Relaxed surfaces of Ni6IrZn3Ga2 (Pmmm)

Miller indices refer to the conventional cell with roughly a = 11.4 Å, b = 3.8 Å, c = 3.3 Å. A slab's termination, or an adsorbate's site, needn't be the most stable one. Unless it was free, the lattice is the bulk crystal's, which may come from another functional.

A (311) slab (10 Ga, 5 Ir, 30 Ni and 15 Zn atoms), relaxed in r2SCAN:
60
Lattice="5.0577 0 0 1.8416 13.4745 0 0 0 22.818" pbc="T T F"
Zn 5.262 11.022 7.037
Ga 3.086 6.324 7.105
Zn 1.6 8.644 7.087
Zn 3.914 13.26 7.112
Ga 0.683 2.094 7.245
Ni 5.594 6.39 7.329
Ni 4.095 8.598 7.261
Ir 2.748 10.993 7.325
Ni 3.224 2.016 7.392
Ni 1.914 4.222 7.374
Ni 4.42 4.201 7.35
Ni 6.448 13.315 7.383
Ir 5.472 9.553 9.246
Ni 0.931 0.62 9.349
Ga 0.716 4.939 9.317
Ni 3.244 5.01 9.339
Ni 1.854 7.203 9.265
Zn 4.366 7.22 9.3
Zn 2.933 9.533 9.326
Ga 3.431 0.666 9.395
Ni 2.077 2.801 9.358
Ni 4.627 2.799 9.355
Ni 4.114 11.913 9.356
Zn 6.618 11.859 9.375
Ni 2.3 1.412 11.409
Ni 4.829 1.412 11.409
Ga 3.464 3.546 11.357
Ni 0.941 3.596 11.396
Zn 2.077 5.835 11.41
Ni 4.616 5.806 11.367
Ir 3.221 8.149 11.409
Zn 5.749 8.149 11.409
Zn 4.365 10.463 11.408
Ni 5.5 12.703 11.422
Ni 1.825 10.493 11.451
Ga 2.977 12.753 11.461
Ga 1.169 2.158 13.423
Zn 4.881 4.44 13.443
Ni 2.522 0.023 13.46
Ni 5.031 0.025 13.463
Ni 3.669 2.205 13.469
Ni 2.327 4.386 13.462
Zn 3.508 6.766 13.492
Zn 2.075 9.079 13.518
Ni 3.197 11.289 13.479
Ga 5.725 11.36 13.501
Ir 0.969 6.746 13.571
Ni 4.587 9.095 13.552
Ni 1.376 0.808 15.426
Ni 5.051 2.984 15.435
Ni 4.527 12.077 15.444
Ir 3.693 5.306 15.493
Ni 5.905 9.909 15.489
Ni 2.022 12.097 15.468
Ga 3.916 0.73 15.573
Ni 2.347 7.701 15.557
Zn 2.527 3.039 15.706
Zn 4.841 7.655 15.731
Ga 3.355 9.975 15.713
Zn 1.179 5.277 15.781

A (211) slab (10 Ga, 5 Ir, 30 Ni and 15 Zn atoms), relaxed in r2SCAN with the first 22 atoms held:
60
Lattice="5.0577 0 0 -0.4582 12.2412 0 0 0 25.3853" pbc="T T F"
Ir 1.379 4.566 10.603
Zn 3.908 4.566 10.603
Ni 2.758 2.233 10.931
Zn 0.229 2.272 10.949
Ga 1.608 0.013 11.311
Ni 4.137 0.076 11.339
Ni 0 10.169 11.751
Ni 2.529 10.169 11.751
Ni 1.379 8.02 12.162
Ga 3.908 8.083 12.191
Zn 0.229 5.824 12.553
Ni 2.758 5.863 12.57
Zn 1.608 3.53 12.898
Ir 4.137 3.53 12.898
Ni 0.458 1.197 13.227
Zn 2.987 1.235 13.244
Ga 3.908 11.218 13.606
Ni 1.379 11.281 13.635
Ni 0.229 9.132 14.046
Ni 2.758 9.132 14.046
Ga 1.608 7.047 14.486
Ni 4.137 6.984 14.458
Ni -0.301 12.068 7.374
Ni 2.181 12.063 7.366
Ga 3.461 10.015 7.557
Ni 0.942 9.991 7.72
Zn -0.192 7.796 7.793
Zn 1.134 5.603 8.122
Ni 2.326 7.891 8.072
Ir 3.675 5.646 8.397
Zn 2.501 3.336 8.546
Ni -0.02 3.344 8.723
Ni 1.419 1.147 9.045
Ga 3.947 1.13 8.95
Ni -0.201 11.191 9.513
Ni 2.369 11.183 9.514
Ni 3.723 9.024 9.875
Ga 1.165 9.081 9.922
Zn 2.51 6.844 10.291
Ni 0.005 6.891 10.257
Zn 2.999 4.802 14.832
Ni 0.457 4.817 14.873
Ir 1.894 2.503 15.247
Zn 4.431 2.507 15.163
Zn 0.726 0.221 15.501
Ni 3.227 0.164 15.534
Ga 1.594 10.207 15.86
Ni 4.094 10.271 15.885
Ni 0.421 8.069 16.351
Ni 2.993 8.056 16.377
Ni 1.78 5.936 16.675
Ga 4.304 6.006 16.864
Ni 3.27 3.766 17.054
Zn 0.713 3.752 17.249
Ir 4.605 1.425 17.385
Zn 2.091 1.466 17.688
Ni 0.426 11.413 17.71
Ni 1.781 9.33 18.032
Zn 2.954 11.513 17.995
Ga 4.322 9.251 18.113
